Relaxed structures from a DFT study of P on Ru's site at the prismatic ⟨a⟩ edge dislocation in Ru (P63/mmc)

They can include metastable forms and reference structures, such as a clean host or a free molecule. Learned potentials proposed many of the starting structures, and made any amorphous part.

The defect in the dipole's cell (PRu647), relaxed in PBEsol with the first 416 atoms held:
648
Lattice="36.5623 0 0 1.2785 27.9945 0 0 0 8.4954" pbc="T T T"
Ru 16.396 1.511 0.001
Ru 13.59 1.647 0.001
Ru 35.95 1.571 0.001
Ru 2.203 1.706 0.001
Ru 5.069 1.844 0.001
Ru 10.767 1.772 0.001
Ru 7.897 1.909 0.001
Ru 17.89 3.741 0.001
Ru 34.426 3.784 0.001
Ru 0.657 3.914 0.001
Ru 15.121 3.865 0.001
Ru 12.313 3.998 0.001
Ru 3.474 4.056 0.001
Ru 9.509 4.143 0.001
Ru 6.395 4.243 0.001
Ru 22.066 5.915 0.001
Ru 24.777 5.869 0.001
Ru 27.488 5.876 0.001
Ru 30.207 5.932 0.001
Ru 19.352 6 0.001
Ru 32.933 6.026 0.001
Ru 16.627 6.112 0.001
Ru 35.669 6.143 0.001
Ru 13.882 6.231 0.001
Ru 1.887 6.271 0.001
Ru 4.671 6.44 0
Ru 8.126 6.424 0.002
Ru 11.076 6.373 0.001
Ru 23.445 8.224 0.001
Ru 26.122 8.202 0.002
Ru 28.802 8.229 0.001
Ru 20.774 8.295 0.001
Ru 31.477 8.304 0.001
Ru 18.115 8.397 0.001
Ru 34.137 8.417 0.001
Ru 15.479 8.521 0.001
Ru 36.764 8.554 0.001
Ru 2.775 8.739 0.001
Ru 12.884 8.674 0.001
Ru 5.314 8.927 0
Ru 10.343 8.872 0.001
Ru 7.816 8.973 0
Ru 24.787 10.545 0.002
Ru 27.44 10.544 0.001
Ru 22.142 10.601 0.001
Ru 30.089 10.6 0.002
Ru 19.509 10.702 0.001
Ru 32.725 10.705 0.001
Ru 16.89 10.828 0.001
Ru 35.343 10.842 0.001
Ru 1.378 11.002 0.001
Ru 14.286 10.968 0.001
Ru 11.699 11.111 0
Ru 3.963 11.15 0
Ru 9.12 11.232 0
Ru 6.54 11.268 0
Ru 20.863 13.015 0.002
Ru 18.256 13.143 0.001
Ru 33.964 13.14 0.001
Ru 15.657 13.281 0.001
Ru 36.562 13.297 0.001
Ru 2.6 13.446 0.001
Ru 13.059 13.422 0.001
Ru 10.453 13.534 0
Ru 5.211 13.555 0
Ru 7.834 13.588 0
Ru 19.609 15.453 0.001
Ru 17.01 15.596 0.001
Ru 1.245 15.732 0.001
Ru 14.404 15.726 0.001
Ru 3.868 15.844 0.001
Ru 11.784 15.834 0.001
Ru 6.508 15.903 0
Ru 9.151 15.898 0
Ru 15.769 18.034 0.001
Ru 2.503 18.141 0.001
Ru 13.133 18.141 0.001
Ru 5.159 18.216 0.001
Ru 7.822 18.243 0
Ru 10.483 18.217 0.001
Ru 14.523 20.439 0.001
Ru 3.776 20.514 0.001
Ru 11.845 20.524 0.001
Ru 6.469 20.566 0.001
Ru 9.158 20.57 0.001
Ru 15.982 22.708 0.001
Ru 2.343 22.786 0.001
Ru 13.249 22.813 0.001
Ru 5.077 22.868 0.001
Ru 7.804 22.904 0.001
Ru 10.526 22.884 0.001
Ru 3.651 25.136 0.001
Ru 14.694 25.067 0.001
Ru 6.417 25.216 0.001
Ru 9.171 25.229 0.001
Ru 11.925 25.176 0.001
Ru 16.175 27.292 0.001
Ru 2.173 27.36 0.001
Ru 13.38 27.418 0.001
Ru 4.981 27.483 0.001
Ru 10.567 27.534 0.001
Ru 7.786 27.562 0.001
Ru 14.957 0.839 2.125
Ru 0.827 0.902 2.125
Ru 3.659 1.037 2.125
Ru 12.157 0.965 2.125
Ru 6.496 1.134 2.125
Ru 9.307 1.102 2.125
Ru 19.245 2.928 2.125
Ru 16.472 3.05 2.125
Ru 33.07 2.978 2.125
Ru 35.86 3.106 2.125
Ru 2.108 3.243 2.125
Ru 13.678 3.187 2.125
Ru 10.872 3.315 2.124
Ru 4.968 3.399 2.125
Ru 7.934 3.515 2.124
Ru 23.413 5.112 2.125
Ru 28.861 5.13 2.125
Ru 20.689 5.183 2.125
Ru 31.595 5.213 2.125
Ru 17.957 5.288 2.125
Ru 34.339 5.323 2.125
Ru 0.541 5.446 2.125
Ru 15.217 5.404 2.125
Ru 12.43 5.527 2.125
Ru 3.346 5.568 2.125
Ru 6.318 5.638 2.125
Ru 9.603 5.611 2.124
Ru 24.779 7.427 2.125
Ru 27.469 7.432 2.125
Ru 22.092 7.472 2.125
Ru 30.161 7.484 2.125
Ru 19.414 7.556 2.125
Ru 32.845 7.577 2.125
Ru 16.748 7.666 2.125
Ru 35.508 7.695 2.125
Ru 1.57 7.84 2.125
Ru 14.112 7.795 2.125
Ru 4.108 8.04 2.125
Ru 6.596 8.019 2.122
Ru 11.534 7.96 2.124
Ru 9.025 8.075 2.125
Ru 23.453 9.779 2.125
Ru 26.115 9.755 2.125
Ru 28.778 9.782 2.125
Ru 20.803 9.855 2.125
Ru 31.433 9.858 2.125
Ru 18.169 9.961 2.125
Ru 34.069 9.974 2.125
Ru 15.552 10.085 2.125
Ru 36.681 10.11 2.125
Ru 12.957 10.219 2.124
Ru 2.706 10.267 2.124
Ru 5.28 10.43 2.124
Ru 10.38 10.374 2.124
Ru 7.823 10.495 2.124
Ru 24.786 12.099 2.125
Ru 22.152 12.162 2.125
Ru 30.068 12.155 2.125
Ru 19.533 12.269 2.125
Ru 32.691 12.267 2.125
Ru 16.926 12.399 2.125
Ru 35.298 12.409 2.125
Ru 14.328 12.541 2.125
Ru 1.331 12.571 2.125
Ru 3.927 12.704 2.124
Ru 11.735 12.678 2.124
Ru 6.529 12.803 2.124
Ru 9.135 12.777 2.124
Ru 18.28 14.714 2.125
Ru 15.679 14.852 2.125
Ru 36.534 14.86 2.125
Ru 2.579 14.997 2.124
Ru 13.073 14.981 2.124
Ru 5.198 15.096 2.124
Ru 7.83 15.126 2.124
Ru 10.457 15.081 2.124
Ru 17.046 17.167 2.125
Ru 1.212 17.295 2.125
Ru 14.427 17.294 2.125
Ru 3.847 17.399 2.124
Ru 11.796 17.395 2.124
Ru 6.497 17.454 2.124
Ru 9.149 17.451 2.124
Ru 15.822 19.598 2.125
Ru 2.46 19.695 2.125
Ru 13.163 19.7 2.124
Ru 5.136 19.769 2.124
Ru 7.815 19.795 2.124
Ru 10.493 19.772 2.124
Ru 14.585 21.995 2.125
Ru 3.73 22.066 2.125
Ru 6.45 22.121 2.124
Ru 9.16 22.127 2.124
Ru 11.872 22.081 2.124
Ru 2.289 24.333 2.125
Ru 16.049 24.255 2.125
Ru 5.052 24.422 2.124
Ru 10.537 24.442 2.125
Ru 13.284 24.367 2.125
Ru 7.796 24.463 2.124
Ru 14.748 26.611 2.125
Ru 37.363 26.559 2.125
Ru 3.606 26.682 2.125
Ru 11.949 26.733 2.125
Ru 6.4 26.777 2.125
Ru 9.174 26.795 2.124
Ru 16.396 1.511 4.249
Ru 13.59 1.647 4.249
Ru 35.95 1.571 4.249
Ru 2.203 1.706 4.249
Ru 5.069 1.844 4.248
Ru 10.767 1.772 4.249
Ru 7.897 1.909 4.248
Ru 17.89 3.741 4.249
Ru 34.426 3.784 4.249
Ru 0.657 3.914 4.249
Ru 15.121 3.864 4.249
Ru 12.313 3.998 4.249
Ru 3.474 4.056 4.248
Ru 9.509 4.143 4.249
Ru 6.395 4.243 4.249
Ru 22.066 5.915 4.249
Ru 24.777 5.869 4.249
Ru 27.488 5.876 4.249
Ru 30.207 5.932 4.249
Ru 19.352 6 4.249
Ru 32.933 6.026 4.249
Ru 16.627 6.112 4.249
Ru 35.669 6.143 4.249
Ru 13.882 6.231 4.248
Ru 1.887 6.271 4.248
Ru 4.671 6.439 4.248
Ru 8.126 6.424 4.25
Ru 11.076 6.373 4.249
Ru 23.445 8.224 4.249
Ru 26.122 8.202 4.249
Ru 28.802 8.229 4.249
Ru 20.774 8.295 4.249
Ru 31.477 8.304 4.249
Ru 18.115 8.397 4.249
Ru 34.137 8.417 4.249
Ru 15.479 8.521 4.249
Ru 36.764 8.554 4.249
Ru 2.775 8.739 4.248
Ru 12.884 8.674 4.248
Ru 5.314 8.927 4.248
Ru 10.343 8.872 4.249
Ru 7.816 8.973 4.247
Ru 24.787 10.545 4.249
Ru 27.44 10.544 4.249
Ru 22.142 10.601 4.249
Ru 30.089 10.6 4.249
Ru 19.509 10.702 4.249
Ru 32.725 10.705 4.249
Ru 16.89 10.828 4.249
Ru 35.343 10.842 4.249
Ru 1.378 11.002 4.248
Ru 14.286 10.968 4.249
Ru 11.699 11.111 4.248
Ru 3.963 11.15 4.248
Ru 9.12 11.232 4.248
Ru 6.54 11.268 4.248
Ru 20.863 13.015 4.249
Ru 18.256 13.143 4.249
Ru 33.964 13.14 4.249
Ru 15.657 13.281 4.249
Ru 36.562 13.297 4.249
Ru 2.6 13.446 4.248
Ru 13.059 13.422 4.248
Ru 10.453 13.534 4.248
Ru 5.211 13.555 4.248
Ru 7.834 13.588 4.248
Ru 19.609 15.453 4.249
Ru 17.01 15.596 4.249
Ru 1.245 15.732 4.248
Ru 14.404 15.726 4.248
Ru 3.868 15.844 4.248
Ru 11.784 15.834 4.248
Ru 6.508 15.903 4.248
Ru 9.151 15.898 4.248
Ru 15.769 18.034 4.249
Ru 2.503 18.141 4.248
Ru 13.133 18.141 4.248
Ru 5.159 18.216 4.248
Ru 7.822 18.243 4.248
Ru 10.483 18.217 4.248
Ru 14.523 20.439 4.248
Ru 3.776 20.514 4.248
Ru 11.845 20.524 4.248
Ru 6.469 20.566 4.248
Ru 9.158 20.57 4.248
Ru 15.982 22.708 4.249
Ru 2.343 22.786 4.249
Ru 13.249 22.813 4.248
Ru 5.077 22.868 4.248
Ru 7.804 22.904 4.248
Ru 10.526 22.884 4.248
Ru 3.651 25.136 4.249
Ru 14.694 25.067 4.249
Ru 6.417 25.216 4.248
Ru 9.171 25.229 4.248
Ru 11.925 25.176 4.248
Ru 16.175 27.292 4.249
Ru 2.173 27.36 4.249
Ru 13.38 27.418 4.249
Ru 4.981 27.483 4.249
Ru 10.567 27.534 4.248
Ru 7.786 27.562 4.248
Ru 14.957 0.839 6.372
Ru 0.827 0.902 6.372
Ru 3.659 1.037 6.372
Ru 12.157 0.965 6.373
Ru 6.496 1.134 6.372
Ru 9.307 1.102 6.372
Ru 19.245 2.928 6.373
Ru 16.472 3.05 6.373
Ru 33.07 2.978 6.373
Ru 35.86 3.106 6.372
Ru 2.108 3.243 6.372
Ru 13.678 3.187 6.373
Ru 10.872 3.315 6.372
Ru 4.968 3.399 6.372
Ru 7.934 3.515 6.372
Ru 23.413 5.112 6.373
Ru 28.861 5.13 6.373
Ru 20.689 5.183 6.373
Ru 31.595 5.213 6.373
Ru 17.957 5.288 6.373
Ru 34.339 5.323 6.372
Ru 0.541 5.446 6.372
Ru 15.217 5.404 6.373
Ru 12.43 5.527 6.373
Ru 3.346 5.568 6.373
Ru 6.318 5.638 6.373
Ru 9.602 5.611 6.372
Ru 24.779 7.427 6.373
Ru 27.469 7.432 6.373
Ru 22.092 7.472 6.373
Ru 30.161 7.484 6.373
Ru 19.414 7.556 6.373
Ru 32.845 7.577 6.372
Ru 16.748 7.666 6.373
Ru 35.508 7.695 6.373
Ru 1.57 7.84 6.373
Ru 14.112 7.795 6.372
Ru 4.108 8.04 6.372
Ru 6.596 8.019 6.37
Ru 11.534 7.96 6.372
Ru 9.025 8.075 6.372
Ru 23.453 9.779 6.373
Ru 26.115 9.755 6.373
Ru 28.778 9.782 6.373
Ru 20.803 9.855 6.373
Ru 31.433 9.858 6.373
Ru 18.169 9.961 6.373
Ru 34.069 9.974 6.373
Ru 15.552 10.085 6.372
Ru 36.681 10.11 6.372
Ru 12.957 10.219 6.372
Ru 2.706 10.267 6.372
Ru 5.28 10.43 6.371
Ru 10.38 10.374 6.372
Ru 7.823 10.495 6.371
Ru 24.786 12.099 6.373
Ru 22.152 12.162 6.373
Ru 30.068 12.155 6.373
Ru 19.533 12.269 6.373
Ru 32.691 12.267 6.373
Ru 16.926 12.399 6.372
Ru 35.298 12.409 6.372
Ru 14.328 12.541 6.372
Ru 1.331 12.571 6.372
Ru 3.927 12.704 6.372
Ru 11.735 12.678 6.372
Ru 6.529 12.803 6.371
Ru 9.135 12.777 6.371
Ru 18.28 14.714 6.372
Ru 15.679 14.852 6.372
Ru 36.534 14.86 6.372
Ru 2.579 14.997 6.372
Ru 13.073 14.981 6.372
Ru 5.198 15.096 6.371
Ru 7.83 15.126 6.372
Ru 10.457 15.081 6.371
Ru 17.046 17.167 6.372
Ru 1.212 17.295 6.372
Ru 14.427 17.294 6.372
Ru 3.847 17.399 6.372
Ru 11.796 17.395 6.372
Ru 6.497 17.454 6.372
Ru 9.149 17.451 6.372
Ru 15.822 19.598 6.372
Ru 2.46 19.695 6.372
Ru 13.163 19.7 6.372
Ru 5.136 19.769 6.372
Ru 7.815 19.795 6.372
Ru 10.493 19.772 6.372
Ru 14.585 21.995 6.372
Ru 3.73 22.066 6.372
Ru 6.45 22.121 6.372
Ru 9.16 22.127 6.372
Ru 11.872 22.081 6.372
Ru 2.289 24.333 6.372
Ru 16.049 24.255 6.372
Ru 5.052 24.422 6.372
Ru 10.537 24.442 6.372
Ru 13.284 24.367 6.372
Ru 7.796 24.463 6.372
Ru 14.748 26.611 6.372
Ru 37.363 26.559 6.372
Ru 3.606 26.682 6.372
Ru 11.949 26.733 6.372
Ru 6.4 26.777 6.372
Ru 9.174 26.795 6.372
Ru 24.764 1.195 0.002
Ru 27.531 1.209 0.002
Ru 21.981 1.268 0.001
Ru 30.326 1.304 0.002
Ru 19.186 1.389 0.001
Ru 33.135 1.438 0.001
Ru 26.141 3.53 0.001
Ru 20.651 3.633 0.001
Ru 23.402 3.552 0.001
Ru 28.885 3.57 0.002
Ru 31.647 3.664 0.001
Ru 23.48 12.916 0.002
Ru 26.104 12.869 0.001
Ru 28.741 12.896 0.002
Ru 31.357 12.997 0.001
Ru 24.811 15.241 0.002
Ru 27.411 15.173 0.002
Ru 22.208 15.325 0.002
Ru 30.007 15.302 0.002
Ru 32.606 15.424 0.002
Ru 35.201 15.59 0.001
Ru 26.142 17.502 0.002
Ru 28.657 17.544 0.002
Ru 23.575 17.638 0.002
Ru 31.232 17.719 0.002
Ru 20.992 17.773 0.002
Ru 18.391 17.908 0.001
Ru 33.82 17.879 0.002
Ru 36.431 18.024 0.001
Ru 24.992 19.869 0.002
Ru 29.816 19.914 0.002
Ru 22.453 20.068 0.001
Ru 19.836 20.203 0.001
Ru 32.36 20.156 0.002
Ru 17.194 20.326 0.001
Ru 34.993 20.302 0.002
Ru 1.092 20.421 0.002
Ru 27.407 20.51 0.002
Ru 24.191 22.351 0.002
Ru 30.691 22.398 0.002
Ru 21.476 22.471 0.001
Ru 33.392 22.544 0.002
Ru 18.704 22.591 0.001
P 27.452 22.73 0.001
Ru 36.168 22.675 0.002
Ru 25.837 24.518 0.003
Ru 29.034 24.555 0.002
Ru 23.052 24.696 0.002
Ru 20.232 24.816 0.001
Ru 31.818 24.753 0.002
Ru 17.461 24.948 0.001
Ru 34.648 24.887 0.002
Ru 37.431 25.022 0.001
Ru 27.43 26.833 0.002
Ru 24.608 26.914 0.002
Ru 30.26 26.948 0.002
Ru 21.764 27.036 0.001
Ru 33.113 27.09 0.002
Ru 18.972 27.163 0.001
Ru 35.92 27.227 0.001
Ru 26.149 0.416 2.124
Ru 23.362 0.469 2.127
Ru 28.944 0.501 2.126
Ru 20.552 0.582 2.125
Ru 31.763 0.633 2.125
Ru 17.759 0.708 2.125
Ru 34.576 0.769 2.125
Ru 22.012 2.822 2.125
Ru 24.77 2.763 2.126
Ru 27.519 2.774 2.126
Ru 30.284 2.854 2.125
Ru 26.135 5.091 2.125
Ru 27.429 12.093 2.126
Ru 26.104 14.409 2.128
Ru 28.729 14.437 2.129
Ru 23.488 14.468 2.125
Ru 31.337 14.549 2.125
Ru 20.881 14.579 2.125
Ru 33.938 14.699 2.126
Ru 27.407 16.71 2.123
Ru 24.83 16.78 2.125
Ru 29.981 16.845 2.127
Ru 22.248 16.892 2.125
Ru 19.657 17.029 2.125
Ru 32.564 16.99 2.126
Ru 35.16 17.154 2.126
Ru 26.176 19.029 2.135
Ru 28.619 19.073 2.138
Ru 23.628 19.153 2.121
Ru 31.171 19.247 2.123
Ru 21.075 19.332 2.121
Ru 33.738 19.44 2.123
Ru 18.468 19.473 2.124
Ru 36.363 19.581 2.125
Ru 25.624 21.498 2.106
Ru 29.257 21.525 2.084
Ru 22.799 21.636 2.135
Ru 32.071 21.71 2.136
Ru 20.03 21.765 2.124
Ru 17.302 21.879 2.125
Ru 34.836 21.855 2.125
Ru 1.007 21.971 2.125
Ru 27.454 23.729 2.114
Ru 24.377 23.859 2.136
Ru 30.487 23.913 2.137
Ru 21.599 24.011 2.125
Ru 18.803 24.132 2.125
Ru 33.277 24.084 2.127
Ru 36.079 24.213 2.126
Ru 26.003 26.083 2.127
Ru 28.865 26.112 2.126
Ru 23.152 26.234 2.129
Ru 31.724 26.285 2.129
Ru 20.332 26.355 2.124
Ru 34.553 26.424 2.124
Ru 17.537 26.487 2.125
Ru 24.767 1.193 4.249
Ru 27.53 1.206 4.249
Ru 21.982 1.267 4.249
Ru 30.325 1.304 4.249
Ru 19.186 1.389 4.249
Ru 33.134 1.438 4.249
Ru 26.141 3.53 4.249
Ru 20.651 3.632 4.249
Ru 23.402 3.553 4.249
Ru 28.886 3.571 4.249
Ru 31.647 3.663 4.249
Ru 23.479 12.918 4.249
Ru 26.105 12.869 4.249
Ru 28.739 12.897 4.25
Ru 31.358 12.998 4.249
Ru 24.804 15.231 4.249
Ru 27.411 15.19 4.25
Ru 22.205 15.324 4.249
Ru 30.014 15.292 4.25
Ru 32.608 15.425 4.249
Ru 35.201 15.588 4.249
Ru 26.132 17.508 4.25
Ru 23.568 17.638 4.249
Ru 28.665 17.553 4.25
Ru 20.99 17.779 4.249
Ru 18.39 17.909 4.249
Ru 33.821 17.886 4.249
Ru 36.432 18.024 4.249
Ru 24.938 19.902 4.249
Ru 27.376 20.008 4.25
Ru 22.422 20.056 4.249
Ru 19.831 20.201 4.249
Ru 32.378 20.15 4.25
Ru 17.193 20.326 4.249
Ru 34.995 20.301 4.249
Ru 1.092 20.421 4.249
Ru 24.261 22.372 4.249
Ru 27.492 22.362 4.25
Ru 30.598 22.413 4.25
Ru 21.47 22.475 4.249
Ru 33.4 22.548 4.25
Ru 18.706 22.59 4.249
Ru 36.165 22.675 4.249
Ru 25.939 24.486 4.25
Ru 28.947 24.54 4.25
Ru 23.038 24.693 4.25
Ru 20.239 24.817 4.249
Ru 17.46 24.947 4.249
Ru 34.642 24.89 4.249
Ru 37.432 25.021 4.249
Ru 27.432 26.844 4.25
Ru 24.611 26.905 4.249
Ru 30.26 26.942 4.25
Ru 21.764 27.038 4.249
Ru 33.112 27.091 4.249
Ru 18.972 27.162 4.249
Ru 35.92 27.227 4.249
Ru 31.236 17.722 4.25
Ru 29.843 19.957 4.25
Ru 31.83 24.748 4.25
Ru 26.149 0.416 6.375
Ru 23.362 0.469 6.372
Ru 28.944 0.501 6.372
Ru 20.553 0.582 6.373
Ru 31.763 0.633 6.373
Ru 17.759 0.708 6.373
Ru 34.575 0.769 6.373
Ru 22.012 2.823 6.373
Ru 24.77 2.763 6.373
Ru 27.519 2.774 6.373
Ru 30.284 2.854 6.373
Ru 26.135 5.091 6.373
Ru 27.429 12.093 6.373
Ru 26.104 14.409 6.371
Ru 28.729 14.437 6.371
Ru 23.488 14.468 6.374
Ru 31.337 14.549 6.374
Ru 20.881 14.579 6.373
Ru 33.938 14.7 6.373
Ru 27.407 16.71 6.376
Ru 24.83 16.78 6.373
Ru 29.981 16.845 6.373
Ru 22.248 16.892 6.374
Ru 19.657 17.03 6.373
Ru 32.564 16.99 6.373
Ru 35.16 17.154 6.373
Ru 26.175 19.029 6.364
Ru 28.618 19.073 6.361
Ru 23.627 19.153 6.377
Ru 31.17 19.247 6.377
Ru 21.075 19.332 6.378
Ru 33.738 19.44 6.376
Ru 18.468 19.473 6.374
Ru 36.363 19.581 6.374
Ru 25.625 21.498 6.392
Ru 29.257 21.526 6.419
Ru 22.8 21.636 6.364
Ru 32.07 21.71 6.364
Ru 20.03 21.765 6.374
Ru 17.302 21.879 6.373
Ru 34.836 21.855 6.374
Ru 1.007 21.971 6.373
Ru 27.452 23.729 6.385
Ru 24.377 23.859 6.362
Ru 30.487 23.913 6.363
Ru 21.599 24.011 6.372
Ru 18.804 24.132 6.372
Ru 33.277 24.084 6.372
Ru 36.079 24.213 6.373
Ru 26.003 26.083 6.372
Ru 28.865 26.112 6.374
Ru 23.152 26.234 6.369
Ru 31.725 26.285 6.37
Ru 20.332 26.355 6.374
Ru 34.553 26.424 6.374
Ru 17.538 26.487 6.372
